Relaxed structures from a DFT study of interstitial W in YAl3N4 (Cm)

They can include metastable forms and reference structures, such as a clean host or a free molecule. Learned potentials proposed many of the starting structures, and made any amorphous part.

A periodic cell (Al27N36WY9, charge +5, net moment 1 μB), relaxed in DD-RSH-CAM:
73
Lattice="0 -9.8123 0 9.1326 0 5.0285 -8.6343 -4.9061 5.0669" pbc="T T T"
Y 0.112 -3.208 0.101
N -0.584 -8.415 1.049
N 0.07 -4.882 1.345
N 0.153 -1.408 1.435
W 2.715 -8.084 2.089
Al 1.781 -4.846 2.072
Al 1.929 -1.734 2.106
Al 0.389 -9.481 2.248
Al -1.367 -4.867 2.505
Al -1.404 -1.653 2.5
Al -1.634 -8.061 2.561
N 4.487 -8.129 2.97
N -1.064 -9.72 3.478
N -1.227 -6.524 3.479
N 4.922 -4.874 3.533
N -1.24 -3.228 3.492
N 4.798 -1.634 3.458
N 1.378 -8.297 3.645
N 1.315 -11.385 3.927
N 1.296 -4.902 3.904
N -4.703 -13.048 3.998
N -4.628 -9.794 3.993
N 6.926 -9.753 4.011
N 7.164 -6.575 4.034
N -4.69 -6.473 3.989
Al -5.58 -11.396 4.3
Al -5.617 -4.867 4.321
Al 0.413 -6.515 4.383
Al 0.413 -3.237 4.415
Al -5.513 -8.146 4.461
Al 6.299 -1.707 4.629
Al 0.474 -9.857 4.703
Al 6.442 -4.784 4.672
Y 3.251 -11.416 5.024
Y 3.404 -8.156 5.016
Y 3.258 -4.859 4.972
Y -2.765 -13.025 5.124
Y -2.667 -9.812 5.095
Al 6.854 -8.184 5.06
Y -2.763 -6.512 5.094
Y -8.47 -11.488 5.154
N -6.168 -11.4 6.238
N -6.222 -14.655 6.34
N 3.372 -6.507 6.289
N -2.315 -4.878 6.336
N 3.445 -3.241 6.332
N -2.248 -11.412 6.403
N 3.344 -9.769 6.351
N -2.502 -8.169 6.407
N 0.213 -6.578 6.415
N 0.283 -3.236 6.404
N -5.819 -8.188 6.544
N 6.023 -11.413 6.594
N 0.198 -9.735 6.554
N 6.041 -4.865 6.597
N 5.844 -8.12 6.666
Al -0.574 -4.877 6.772
Al -0.564 -11.448 7.112
Al 4.986 -9.802 7.182
Al -0.814 -8.129 7.177
Al 4.982 -6.442 7.175
Al 5.07 -3.252 7.169
Al 1.934 -6.563 7.399
Al 1.961 -3.233 7.396
Al 1.906 -9.73 7.496
Al -3.923 -8.189 7.566
Al -3.177 -4.886 7.911
Al -3.097 -11.416 7.975
N 1.966 -4.877 8.312
N 1.911 -11.411 8.376
N 1.999 -8.12 8.504
N -1.293 -8.083 9.107
Y 0.368 -5.114 9.706

A periodic cell (Al27N36WY9, charge +4), relaxed in DD-RSH-CAM:
73
Lattice="0 -9.8123 0 9.1326 0 5.0285 -8.6343 -4.9061 5.0669" pbc="T T T"
Y 0.162 -6.566 0.09
Y 0.122 -3.157 0.129
N -0.648 -8.365 1.056
N 0.075 -4.86 1.337
N 0.2 -1.317 1.459
W 2.721 -8.15 1.999
Al 1.785 -4.861 2.066
Al 1.953 -1.694 2.109
Al 0.384 -9.313 2.305
Al -1.376 -11.414 2.504
Al -1.364 -4.859 2.501
Al -1.695 -8.036 2.565
N 4.519 -8.142 3.159
N -1.092 -9.703 3.487
N -1.246 -6.507 3.488
N 4.925 -4.873 3.523
N -1.22 -3.206 3.47
N 4.825 -1.638 3.452
N 1.317 -8.316 3.773
N -4.675 -13.05 3.945
N 1.291 -4.929 3.899
N 1.332 -11.404 3.952
N -4.63 -9.804 3.984
N 6.993 -9.764 3.954
N 7.167 -6.573 4.018
N -4.667 -6.506 3.952
Al -5.576 -11.416 4.282
Al -5.565 -4.888 4.291
Al -5.511 -8.157 4.447
Al 0.403 -6.552 4.4
Al 0.422 -3.251 4.424
Al 6.334 -1.703 4.601
Al 0.477 -9.859 4.721
Al 6.45 -4.791 4.652
Y 3.278 -11.411 5.016
Y 3.275 -8.16 4.99
Al 6.811 -8.183 5.03
Y 3.257 -4.869 4.955
Y -2.759 -13.032 5.1
Y -2.68 -9.823 5.107
Y -2.773 -6.511 5.112
N -6.176 -11.44 6.19
N 3.351 -6.498 6.286
N -6 -4.909 6.253
N -2.345 -4.867 6.34
N 3.443 -3.247 6.312
N -2.284 -11.433 6.409
N 3.33 -9.782 6.359
N -2.498 -8.177 6.41
N 0.187 -6.577 6.446
N 0.262 -3.256 6.421
N -5.823 -8.189 6.547
N 6.045 -11.401 6.564
N 0.174 -9.76 6.576
N 6.047 -4.869 6.577
N 5.822 -8.125 6.654
Al -0.621 -4.885 6.851
Al -0.598 -11.464 7.127
Al 4.968 -6.459 7.143
Al 5.082 -3.248 7.136
Al 4.975 -9.795 7.166
Al -0.811 -8.14 7.188
Al 1.92 -6.561 7.404
Al 1.96 -3.243 7.384
Al 1.893 -9.75 7.5
Al -3.918 -8.191 7.568
Al -3.2 -4.856 7.925
Al -3.132 -11.452 7.993
N 1.993 -4.881 8.317
N 1.911 -11.434 8.374
N 1.987 -8.132 8.513
N -1.273 -8.098 9.11
Y 0.415 -5.035 9.745

A periodic cell (Al27N36WY9, charge +3, net moment 1 μB), relaxed in DD-RSH-CAM:
73
Lattice="0 -9.8123 0 9.1326 0 5.0285 -8.6343 -4.9061 5.0669" pbc="T T T"
Y 0.133 -3.147 0.133
Y 0.226 -6.619 0.165
N -0.807 -8.348 1.065
N 0.078 -4.856 1.339
N 0.209 -1.281 1.451
W 2.641 -8.195 1.927
Al 1.799 -4.856 2.068
Al 1.98 -1.649 2.1
Al 0.323 -9.212 2.284
Al -1.365 -11.392 2.496
Al -1.365 -4.857 2.498
Al -1.794 -8.022 2.563
N 4.556 -8.147 3.184
N -1.117 -9.688 3.49
N -1.27 -6.507 3.494
N 4.931 -4.876 3.523
N -1.22 -3.193 3.461
N 4.852 -1.649 3.466
N 1.305 -8.3 3.78
N -4.66 -13.046 3.942
N 7.049 -9.781 3.906
N -4.661 -6.525 3.926
N 1.277 -4.926 3.905
N 1.331 -11.412 3.959
N -4.631 -9.809 3.976
N 7.187 -6.565 4.006
Al -5.581 -11.42 4.31
Al -5.54 -4.899 4.326
Al -5.511 -8.163 4.439
Al 0.391 -6.55 4.414
Al 0.421 -3.252 4.432
Al 6.473 -4.805 4.64
Al 6.371 -1.702 4.585
Al 0.471 -9.862 4.705
Y 3.251 -4.864 4.939
Y 3.283 -8.165 4.975
Al 6.768 -8.179 4.997
Y 3.282 -1.611 5.004
Y -2.753 -13.037 5.101
Y -2.69 -9.829 5.113
Y -2.795 -6.504 5.124
N -6.128 -11.377 6.22
N 3.303 -9.798 6.346
N 3.323 -6.492 6.259
N -5.769 -5.02 6.29
N -2.34 -4.868 6.334
N 3.447 -3.249 6.309
N -2.277 -11.436 6.406
N -2.497 -8.179 6.41
N 0.26 -3.267 6.441
N 0.178 -6.58 6.454
N 6.052 -11.393 6.552
N 0.172 -9.765 6.57
N -5.814 -8.18 6.551
N 5.737 -8.123 6.626
N 6.045 -4.874 6.567
Al -0.639 -4.893 6.915
Al 4.934 -6.452 7.127
Al 5.088 -3.247 7.131
Al -0.597 -11.467 7.157
Al 4.947 -9.803 7.156
Al -0.806 -8.148 7.187
Al 1.913 -6.564 7.403
Al 1.971 -3.251 7.393
Al 1.881 -9.765 7.505
Al -3.915 -8.193 7.571
Al -3.215 -4.863 7.91
Al -3.131 -11.46 7.991
N 2.029 -4.899 8.317
N 1.907 -11.444 8.385
N 1.989 -8.139 8.507
N -1.257 -8.116 9.108
Y 0.47 -4.95 9.777

A periodic cell (Al27N36WY9, charge +2), relaxed in DD-RSH-CAM:
73
Lattice="0 -9.8123 0 9.1326 0 5.0285 -8.6343 -4.9061 5.0669" pbc="T T T"
Y 0 -9.769 0.037
Y 0.002 -3.341 0.036
N 0.169 -1.649 1.288
N 0.336 -8.03 1.43
N 0.335 -5.079 1.428
Al 2.283 -8.271 1.647
Al 2.284 -4.842 1.646
Al 1.869 -1.65 2.061
Al -1.343 -1.651 2.416
Al -1.354 -8.219 2.477
Al -1.353 -4.895 2.478
W 0.926 -6.554 2.792
N -1.211 -9.847 3.395
N 4.696 -8.207 3.365
N 4.695 -4.91 3.367
N -1.212 -3.267 3.396
N 4.745 -1.652 3.434
N -1.15 -6.559 3.488
N -4.665 -6.554 3.815
N -4.607 -9.801 3.868
N -4.608 -3.308 3.867
N 1.288 -1.65 3.946
N 7.192 -9.789 4.013
N 7.191 -3.326 4.013
Al -5.475 -11.461 4.231
Al -5.504 -8.171 4.326
Al -5.505 -4.939 4.326
N 0.912 -8.053 4.358
N 0.904 -5.061 4.361
Al 6.279 -8.182 4.466
Al 6.278 -4.932 4.467
Al 6.333 -1.651 4.492
Al 0.324 -9.825 4.552
Al 0.323 -3.287 4.552
Y 3.053 -8.156 4.88
Y 3.049 -4.956 4.878
Y -2.712 -9.818 5.019
Y -2.821 -6.559 4.997
Y -2.714 -3.299 5.019
Y 3.23 -1.651 5.033
Al 0.12 -6.559 5.108
N -5.69 -11.464 6.263
N -2.546 -11.465 6.332
N 3.34 -9.753 6.293
N -2.518 -8.164 6.349
N 3.297 -6.556 6.288
N -2.519 -4.955 6.349
N 3.34 -3.363 6.293
N -5.683 -8.086 6.401
N -5.685 -5.026 6.402
N 6.073 -8.17 6.479
N 6.074 -4.942 6.481
N 6.005 -1.65 6.465
N 0.063 -13.073 6.573
N 0.062 -9.854 6.57
N 0.028 -6.557 6.922
Al 5.054 -9.79 7.037
Al 5.021 -6.555 7.006
Al 5.053 -3.322 7.037
Al -0.885 -11.464 7.13
Al -0.896 -8.234 7.243
Al -0.896 -4.882 7.242
Al 1.868 -9.802 7.421
Al 1.868 -3.312 7.422
Al -3.946 -11.464 7.501
Al -3.934 -8.155 7.51
Al 1.895 -6.556 7.548
Al -3.934 -4.963 7.51
N 2.018 -11.461 8.366
N 1.967 -8.219 8.506
N 1.967 -4.894 8.507
N -1.469 -11.463 9.002
Y 0.515 -11.461 9.916

A periodic cell (Al27N36WY9, charge +1, net moment 1 μB), relaxed in DD-RSH-CAM:
73
Lattice="0 -9.8123 0 9.1326 0 5.0285 -8.6343 -4.9061 5.0669" pbc="T T T"
Y -0.001 -9.768 0.01
Y 0 -3.344 0.007
N 0.162 -1.651 1.283
N 0.335 -8.106 1.417
N 0.334 -5.004 1.416
Al 2.257 -8.288 1.675
Al 2.258 -4.824 1.672
Al 1.863 -1.65 2.051
Al -1.342 -1.652 2.415
Al -1.324 -8.233 2.47
Al -1.325 -4.882 2.471
W 0.951 -6.553 2.759
N -1.227 -9.858 3.407
N 4.702 -8.21 3.361
N 4.701 -4.908 3.362
N -1.228 -3.257 3.408
N 4.739 -1.653 3.426
N -1.125 -6.559 3.456
N -4.646 -6.553 3.817
N -4.604 -9.802 3.862
N -4.605 -3.306 3.862
N 1.282 -1.65 3.947
N 7.177 -9.795 4.003
N 7.177 -6.556 3.955
N 7.178 -3.319 4.001
Al -5.484 -11.461 4.243
Al -5.494 -8.17 4.33
Al -5.495 -4.939 4.331
N 0.906 -8.077 4.415
N 0.901 -5.037 4.419
Al 6.285 -8.18 4.464
Al 6.285 -4.932 4.465
Al 6.324 -1.651 4.484
Al 0.312 -9.827 4.56
Al 0.311 -3.285 4.561
Y 3.044 -8.15 4.87
Y 3.042 -4.962 4.868
Y -2.721 -9.823 5.03
Y -2.782 -6.56 4.972
Y -2.723 -3.295 5.03
Y 3.226 -1.651 5.026
Al 0.177 -6.559 5.114
N -5.702 -11.464 6.23
N 3.336 -9.758 6.289
N -2.523 -8.157 6.342
N 3.31 -6.556 6.287
N -2.525 -4.961 6.342
N 3.335 -3.356 6.29
N -2.557 -11.465 6.352
N -5.675 -8.084 6.394
N -5.678 -5.029 6.396
N 6.076 -8.176 6.479
N 6.077 -4.936 6.48
N 6.002 -1.65 6.458
N 0.051 -13.066 6.593
N 0.05 -9.86 6.59
N 0.028 -6.557 6.932
Al 5.051 -9.789 7.033
Al 5.034 -6.555 7.005
Al 5.05 -3.323 7.034
Al -0.894 -11.463 7.157
Al -0.9 -8.228 7.233
Al -0.901 -4.886 7.233
Al 1.864 -9.807 7.423
Al 1.864 -3.308 7.425
Al -3.992 -11.465 7.491
Al -3.94 -8.154 7.502
Al 1.905 -6.557 7.54
Al -3.941 -4.964 7.503
N 2.01 -11.461 8.373
N 1.988 -8.216 8.495
N 1.988 -4.899 8.496
Y 0.528 -11.462 9.97

A periodic cell (Al27N36WY9), relaxed in DD-RSH-CAM:
73
Lattice="0 -9.8123 0 9.1326 0 5.0285 -8.6343 -4.9061 5.0669" pbc="T T T"
N -0.343 -8.326 1.248
N 0.047 -1.712 1.326
N 0.203 -5.028 1.392
Al 1.768 -1.646 2.031
Al 1.185 -8.523 2.209
Al 1.848 -4.857 2.23
N 3.138 -6.289 2.372
Al -1.317 -4.953 2.496
Al -1.398 -1.655 2.484
Al -1.557 -8.214 2.581
N -1.314 -6.557 3.518
N -1.265 -3.293 3.453
N 4.892 -1.592 3.489
N -1.377 -9.886 3.559
N 5.078 -8.111 3.643
N 5.012 -4.759 3.557
N -4.68 -9.761 3.761
N 1.252 -11.41 3.915
N -4.7 -6.529 3.865
N -4.666 -3.365 3.896
Al -5.556 -11.411 4.003
N 1.025 -8.267 4.008
N 1.201 -4.883 4.03
Al -5.53 -8.163 4.298
Al -5.654 -4.95 4.256
Al 0.3 -6.551 4.498
Al 0.355 -3.251 4.454
Al 0.244 -9.87 4.575
Al 6.534 -4.847 4.583
Al 6.44 -1.735 4.591
Y 3.173 -8.127 4.702
Al 6.6 -8.078 4.741
Y 3.265 -4.93 4.869
Y 3.237 -1.628 4.94
Y -2.715 -12.994 5.122
Y -8.328 -11.557 5.092
Y -2.911 -9.833 5.144
Y -8.494 -8.288 5.087
Y -2.832 -6.455 5.088
W -5.496 -12.552 6.236
N 3.348 -9.711 6.151
N 3.359 -6.586 6.196
N -6.26 -4.844 6.167
N 3.436 -3.304 6.253
N -2.531 -8.125 6.361
N -2.337 -4.844 6.372
N 0.184 -3.238 6.433
N -2.312 -11.391 6.462
N 0.128 -9.756 6.511
N 0.146 -6.57 6.469
N 6.091 -4.923 6.517
N 6.01 -1.644 6.504
N -5.806 -8.147 6.596
N 5.975 -8.146 6.58
Al 5.013 -9.749 6.989
Al 5.017 -6.544 7.049
Al -0.616 -4.892 7.028
Al -0.827 -8.158 7.124
Al 5.099 -3.333 7.066
Al -0.64 -11.407 7.195
Al 1.887 -9.729 7.304
Al 1.895 -6.572 7.33
Al 1.905 -3.276 7.29
Al -3.901 -8.115 7.579
Al -3.496 -11.362 7.832
Al -3.09 -14.647 7.999
N 1.932 -11.406 8.146
N 1.912 -4.909 8.247
N 1.993 -8.152 8.39
N -1.246 -8.141 9.044
N -1.419 -4.934 8.982
N -1.219 -11.383 9.097
Y 0.554 -5.032 10.004

A periodic cell (Al27N36WY9, charge -1, net moment 1 μB), relaxed in DD-RSH-CAM:
73
Lattice="0 -9.8123 0 9.1326 0 5.0285 -8.6343 -4.9061 5.0669" pbc="T T T"
N -0.388 -8.355 1.225
N 0.018 -1.77 1.334
N 0.193 -5.06 1.405
Al 1.75 -1.672 2.034
Al 1.187 -8.544 2.152
Al 1.858 -4.922 2.225
N 3.177 -6.306 2.528
Al -1.321 -4.958 2.508
Al -1.419 -1.675 2.49
Al -1.562 -8.226 2.588
N -1.326 -6.571 3.524
N -1.295 -3.305 3.476
N 4.905 -1.592 3.484
N -1.394 -9.902 3.564
N 5.048 -4.733 3.573
N -4.676 -9.72 3.732
N 5.116 -8.119 3.665
N 1.236 -11.429 3.921
N -4.71 -6.488 3.869
N -4.682 -3.315 3.87
Al -5.574 -11.362 4.006
N 1.016 -8.281 3.968
N 1.176 -4.891 4.031
Al -5.526 -8.137 4.285
Al -5.672 -4.897 4.301
Al 0.297 -6.563 4.486
Al 0.337 -3.261 4.463
Al 0.238 -9.876 4.56
Al 6.558 -4.843 4.596
Al 6.454 -1.737 4.586
Y 3.173 -8.098 4.653
Al 6.644 -8.083 4.762
Y 3.26 -4.926 4.831
Y 3.234 -1.616 4.92
Y -8.281 -11.59 5.099
Y -8.472 -8.327 5.088
Y -2.838 -6.456 5.091
Y -2.761 -13.003 5.151
Y -2.933 -9.851 5.15
N 3.343 -9.688 6.117
W -5.48 -12.472 6.231
N 3.365 -6.572 6.176
N -6.338 -4.923 6.198
N 3.43 -3.295 6.224
N -2.529 -8.132 6.355
N -2.309 -4.861 6.374
N 0.188 -3.238 6.441
N -2.313 -11.393 6.479
N 0.125 -9.749 6.499
N 0.159 -6.577 6.461
N 6.094 -4.908 6.525
N 6.002 -1.635 6.492
N -5.806 -8.172 6.606
N 5.971 -8.128 6.588
Al 5.004 -9.727 6.968
Al 5.013 -6.521 7.046
Al -0.595 -4.896 7.036
Al -0.821 -8.156 7.119
Al 5.081 -3.315 7.065
Al -0.634 -11.406 7.204
Al 1.89 -9.709 7.279
Al 1.911 -6.556 7.321
Al 1.916 -3.262 7.285
Al -3.895 -8.117 7.581
Al -3.484 -11.355 7.87
Al -3.07 -14.645 7.999
N 1.928 -11.38 8.115
N 1.911 -4.896 8.242
N 2 -8.134 8.378
N -1.22 -8.138 9.044
N -1.401 -4.948 8.979
N -1.201 -11.376 9.104
Y 0.571 -5.071 10.015

A periodic cell (Al27N36WY9, charge -4), relaxed in DD-RSH-CAM:
73
Lattice="0 -9.8123 0 9.1326 0 5.0285 -8.6343 -4.9061 5.0669" pbc="T T T"
Y 0.074 -9.71 0.075
Y 0.072 -3.248 0.068
N -0.11 -1.565 1.411
N 0.388 -8.09 1.513
N 0.398 -4.857 1.518
Al 2.423 -8.57 1.732
Al 2.189 -4.115 2.02
Al -1.562 -11.429 2.556
Al -1.33 -8.191 2.57
Al -1.36 -4.847 2.564
Al 1.327 -1.477 2.57
W 1.118 -6.486 2.738
N 4.802 -8.212 3.381
N 4.826 -4.906 3.409
N 4.874 -1.657 3.408
N -1.433 -9.785 3.549
N -1.275 -6.513 3.488
N -1.432 -3.255 3.546
N -4.643 -9.917 3.638
N -4.68 -6.597 3.62
N -4.628 -3.256 3.607
N 7.275 -6.556 4.032
N 7.264 -9.79 4.063
N 7.268 -3.308 4.067
Al -5.5 -11.51 4.202
Al -5.408 -8.278 4.19
Al -5.384 -4.896 4.153
N 0.83 -11.407 4.368
N 0.789 -8.03 4.446
Al 6.344 -8.164 4.485
N 0.807 -5.014 4.46
Al 6.358 -4.94 4.493
Al 6.393 -1.639 4.509
Y 2.972 -8.18 4.733
Al 0.12 -3.298 4.733
Al 0.106 -9.731 4.758
Y 3.01 -4.97 4.763
Y 3.08 -1.662 4.774
Y -8.499 -11.385 5.054
Y -3.068 -6.53 5.139
Al 0.024 -6.526 5.11
Y -3.026 -13.133 5.178
Y -3.012 -9.769 5.161
N -4.904 -4.792 5.943
N -4.997 -8.438 6.006
N -5.63 -11.728 6.129
N 3.271 -9.826 6.147
N 3.275 -3.297 6.145
N 3.325 -6.581 6.173
N -2.567 -11.439 6.407
N 6.073 -8.198 6.429
N -2.301 -8.111 6.365
N -2.271 -4.972 6.369
N 6.076 -4.92 6.431
N 5.97 -1.646 6.401
N 0.074 -13.066 6.725
N 0.064 -9.824 6.739
Al 4.996 -9.839 6.9
Al 5.052 -6.578 6.898
Al 5.009 -3.282 6.884
N 0.155 -6.548 6.978
Al -0.898 -11.451 7.224
Al -0.77 -8.193 7.31
Al -0.752 -4.892 7.313
Al 1.892 -9.841 7.408
Al 1.894 -3.278 7.403
Al -4.158 -11.454 7.484
Al -3.785 -8.189 7.501
Al 2.006 -6.568 7.511
Al -3.779 -4.952 7.495
N 1.989 -11.47 8.376
N 2.022 -8.236 8.486
N 2.027 -4.897 8.483

A periodic cell (Al27N36WY9, charge -3, net moment 1 μB), relaxed in DD-RSH-CAM:
73
Lattice="0 -9.8123 0 9.1326 0 5.0285 -8.6343 -4.9061 5.0669" pbc="T T T"
Y 0.062 -9.672 0.096
Y 0.061 -3.226 0.08
N -0.099 -1.539 1.405
N 0.304 -7.996 1.499
N 0.361 -4.879 1.498
Al 2.491 -8.562 1.729
Al 2.198 -4.151 1.993
Al -1.557 -11.418 2.551
Al -1.388 -8.172 2.558
Al -1.395 -4.849 2.555
Al 1.332 -1.481 2.562
W 1.032 -6.478 2.786
N 4.787 -8.211 3.378
N 4.811 -4.926 3.406
N 4.874 -1.664 3.405
N -1.426 -9.772 3.536
N -1.293 -6.507 3.505
N -1.413 -3.25 3.528
N -4.64 -9.923 3.643
N -4.697 -6.602 3.617
N -4.623 -3.261 3.613
N 7.267 -6.562 4.015
N 7.266 -9.785 4.066
N 7.265 -3.321 4.073
Al -5.485 -11.515 4.212
Al -5.411 -8.287 4.192
Al -5.385 -4.899 4.154
N 0.846 -11.398 4.355
N 0.794 -8.008 4.437
N 0.795 -5.04 4.439
Al 6.335 -8.164 4.488
Al 6.347 -4.947 4.496
Al 6.392 -1.642 4.51
Al 0.11 -9.72 4.748
Al 0.132 -3.298 4.721
Y 2.972 -8.187 4.763
Y 3.002 -4.959 4.775
Y 3.089 -1.662 4.784
Y -8.508 -11.353 5.008
Y -2.996 -9.768 5.15
Al -0.024 -6.531 5.134
Y -2.995 -13.15 5.157
Y -3.105 -6.539 5.159
N -4.88 -4.798 5.941
N -4.99 -8.446 6.007
N 3.281 -3.303 6.147
N -5.61 -11.723 6.173
N 3.277 -9.827 6.153
N 3.312 -6.574 6.173
N -2.539 -11.451 6.383
N 6.055 -8.194 6.427
N -2.291 -8.117 6.368
N -2.25 -4.983 6.367
N 6.067 -4.925 6.432
N 5.975 -1.647 6.401
N 0.093 -13.072 6.713
N 0.078 -9.826 6.732
Al 5 -9.843 6.906
Al 5.038 -6.576 6.9
Al 5.014 -3.281 6.888
N 0.161 -6.553 6.991
Al -0.878 -11.457 7.204
Al -0.763 -8.203 7.318
Al -0.737 -4.892 7.319
Al 1.898 -9.844 7.41
Al 1.903 -3.284 7.41
Al -4.078 -11.465 7.47
Al -3.775 -8.2 7.501
Al 2.004 -6.571 7.528
Al -3.748 -4.956 7.497
N 2.008 -11.476 8.377
N 2.014 -8.249 8.5
N 2.018 -4.894 8.503

A periodic cell (Al27N36WY9, charge +4, net moment 2 μB), relaxed in DD-RSH-CAM:
73
Lattice="0 -9.8123 0 9.1326 0 5.0285 -8.6343 -4.9061 5.0669" pbc="T T T"
Y 0.109 -3.229 0.09
N -0.588 -8.408 1.062
N 2.229 -9.731 1.268
N 0.057 -4.89 1.355
N 0.097 -1.464 1.433
W 2.813 -8.007 2.064
Al 1.785 -4.855 2.06
Al 1.886 -1.728 2.088
Al 0.46 -9.457 2.239
Al -1.372 -4.886 2.52
Al -1.412 -1.672 2.512
Al -1.628 -8.094 2.573
N 4.542 -8.108 3.073
N -1.067 -9.75 3.472
N -1.23 -6.548 3.487
N 4.94 -4.867 3.539
N -1.26 -3.255 3.519
N 4.822 -1.633 3.464
N 1.357 -8.364 3.694
N 1.296 -4.938 3.897
N 1.309 -1.624 3.929
N -4.71 -13.07 3.991
N -4.612 -9.799 3.984
N 6.955 -9.766 4.032
N 7.187 -6.573 4.048
N -4.693 -6.478 4.01
Al -5.567 -11.401 4.299
Al 0.43 -6.582 4.359
Al -5.649 -4.877 4.384
Al 0.409 -3.27 4.417
Al -5.506 -8.159 4.47
Al 6.317 -1.714 4.64
Al 0.478 -9.878 4.686
Al 6.454 -4.791 4.685
Y 3.334 -8.178 5.011
Y 3.261 -4.892 4.96
Y 3.253 -1.627 5.006
Y -2.784 -13.042 5.147
Y -2.658 -9.831 5.096
Al 6.86 -8.186 5.074
Y -2.757 -6.517 5.102
Y -8.44 -11.501 5.172
N -6.136 -11.331 6.179
N 3.351 -9.802 6.347
N 3.374 -6.526 6.296
N 3.442 -3.267 6.314
N -2.24 -11.425 6.416
N -2.496 -8.181 6.404
N 0.22 -6.606 6.42
N -2.305 -4.889 6.359
N 0.289 -3.261 6.409
N -5.824 -8.179 6.543
N 6.013 -11.437 6.6
N 0.202 -9.76 6.553
N 6.04 -4.883 6.604
N 5.849 -8.132 6.683
Al -0.558 -4.904 6.788
Al -0.55 -11.467 7.116
Al 4.991 -9.813 7.175
Al -0.805 -8.15 7.174
Al 4.977 -6.461 7.186
Al 5.059 -3.276 7.171
Al 1.938 -6.578 7.407
Al 1.97 -3.257 7.394
Al 1.913 -9.756 7.491
Al -3.91 -8.187 7.572
Al -3.156 -4.87 7.942
Al -3.069 -11.418 8.004
N 1.965 -4.898 8.309
N 1.918 -11.434 8.37
N 2.012 -8.145 8.5
N -1.292 -8.099 9.104
Y 0.399 -5.11 9.749

A periodic cell (Al27N36WY9, charge +2, net moment 2 μB), relaxed in DD-RSH-CAM:
73
Lattice="0 -9.8123 0 9.1326 0 5.0285 -8.6343 -4.9061 5.0669" pbc="T T T"
N 0.164 -1.637 1.281
N 0.33 -8.087 1.399
N 0.33 -4.996 1.398
Al 2.232 -8.295 1.621
Al 2.235 -4.791 1.624
Al 1.861 -1.637 2.052
Al -1.337 -8.225 2.45
Al -1.332 -1.637 2.416
Al -1.338 -4.86 2.45
W 0.936 -6.539 2.746
N -1.21 -9.831 3.399
N 4.681 -8.195 3.359
N -1.105 -6.544 3.424
N 4.681 -4.894 3.359
N -1.211 -3.254 3.4
N 4.735 -1.639 3.429
N -4.619 -6.54 3.831
N -4.611 -9.797 3.884
N -4.612 -3.285 3.883
N 1.286 -1.636 3.939
N 7.176 -9.78 3.994
N 7.176 -3.306 3.994
Al -5.486 -11.448 4.259
Al -5.483 -8.15 4.337
N 0.991 -8.058 4.344
Al -5.484 -4.934 4.337
N 0.98 -5.025 4.352
Al 0.337 -9.811 4.535
Al 6.274 -8.174 4.453
Al 6.274 -4.911 4.454
Al 0.334 -3.272 4.537
Al 6.32 -1.637 4.484
Y 3.098 -8.158 4.93
Y 3.091 -4.929 4.924
Y -2.71 -9.807 5.018
Y 9.126 -9.769 5.03
Y -2.744 -6.545 4.966
Y -2.713 -3.283 5.018
Y 9.128 -3.316 5.029
Y 3.223 -1.638 5.028
Al 0.245 -6.544 5.11
N -5.721 -11.452 6.323
N -2.548 -11.452 6.331
N 3.344 -9.763 6.316
N -2.523 -8.146 6.338
N 3.317 -6.542 6.312
N -2.524 -4.944 6.339
N 3.343 -3.327 6.315
N -5.679 -8.062 6.396
N -5.68 -5.023 6.398
N 6.07 -8.166 6.472
N 6.071 -4.919 6.474
N 6.013 -1.637 6.467
N 0.066 -13.062 6.572
N 0.065 -9.836 6.568
N 0.034 -6.543 6.909
Al 5.06 -9.792 7.05
Al 5.047 -6.541 7.017
Al 5.059 -3.293 7.049
Al -0.884 -11.449 7.127
Al -0.904 -8.219 7.229
Al -0.904 -4.868 7.229
Al 1.868 -9.794 7.44
Al 1.867 -3.294 7.44
Al -3.94 -11.451 7.504
Al -3.945 -8.136 7.495
Al -3.946 -4.954 7.495
Al 1.912 -6.544 7.555
N 1.999 -11.448 8.404
N 1.993 -8.198 8.502
N 1.992 -4.89 8.504
N -1.492 -11.448 8.99
Y 0.472 -11.449 9.947

A periodic cell (Al27N36WY9, charge +3, net moment 3 μB), relaxed in DD-RSH-CAM:
73
Lattice="0 -9.8123 0 9.1326 0 5.0285 -8.6343 -4.9061 5.0669" pbc="T T T"
Y 0.116 -3.207 0.087
N -0.59 -8.4 1.036
N 2.3 -9.734 1.312
N 0.028 -4.855 1.357
N 0.117 -1.449 1.434
W 2.719 -7.784 2.066
Al 1.757 -4.805 2.067
Al 1.922 -1.684 2.084
Al 0.531 -9.393 2.216
Al -1.621 -8.086 2.548
Al -1.386 -4.86 2.526
Al -1.395 -1.643 2.507
N 4.564 -8.165 3.119
N -1.056 -9.727 3.452
N -1.237 -6.535 3.472
N 4.942 -4.876 3.537
N -1.284 -3.224 3.532
N 4.834 -1.66 3.468
N 1.324 -8.305 3.754
N 1.305 -11.418 3.943
N 1.259 -4.899 3.908
N -4.715 -13.047 3.96
N -4.59 -9.778 3.957
N 7.006 -9.787 3.958
N 7.19 -6.573 4.028
N -4.689 -6.468 4.001
Al -5.57 -11.372 4.258
Al 0.421 -6.568 4.368
Al -5.645 -4.857 4.433
Al 0.386 -3.245 4.442
Al -5.498 -8.151 4.462
Al 6.337 -1.722 4.617
Al 0.476 -9.846 4.679
Al 6.457 -4.804 4.67
Y 3.245 -4.898 4.933
Y 3.334 -8.178 4.985
Al 6.858 -8.194 5.026
Y 3.257 -1.62 4.996
Y -2.644 -9.835 5.084
Y -2.755 -6.526 5.089
Y -2.822 -13.037 5.16
Y -8.429 -11.477 5.173
N -6.175 -11.19 6.083
N 3.35 -9.799 6.342
N 3.37 -6.519 6.285
N -2.339 -4.901 6.344
N 3.431 -3.269 6.292
N -2.257 -11.421 6.419
N -2.498 -8.189 6.397
N 0.203 -6.586 6.446
N 0.262 -3.262 6.437
N 6.025 -11.423 6.574
N 0.186 -9.753 6.551
N -5.816 -8.162 6.552
N 6.036 -4.874 6.595
N 5.857 -8.124 6.651
Al -0.611 -4.897 6.857
Al -0.571 -11.46 7.134
Al 5 -9.797 7.151
Al -0.808 -8.145 7.172
Al 4.972 -6.452 7.173
Al 5.052 -3.268 7.153
Al 1.94 -6.563 7.405
Al 1.965 -3.257 7.388
Al 1.903 -9.747 7.473
Al -3.913 -8.2 7.566
Al -3.19 -4.884 7.934
Al -3.111 -11.455 8.001
N 1.909 -11.424 8.345
N 1.991 -4.889 8.319
N 2.019 -8.14 8.493
N -1.282 -8.114 9.096
Y 0.429 -5.1 9.755
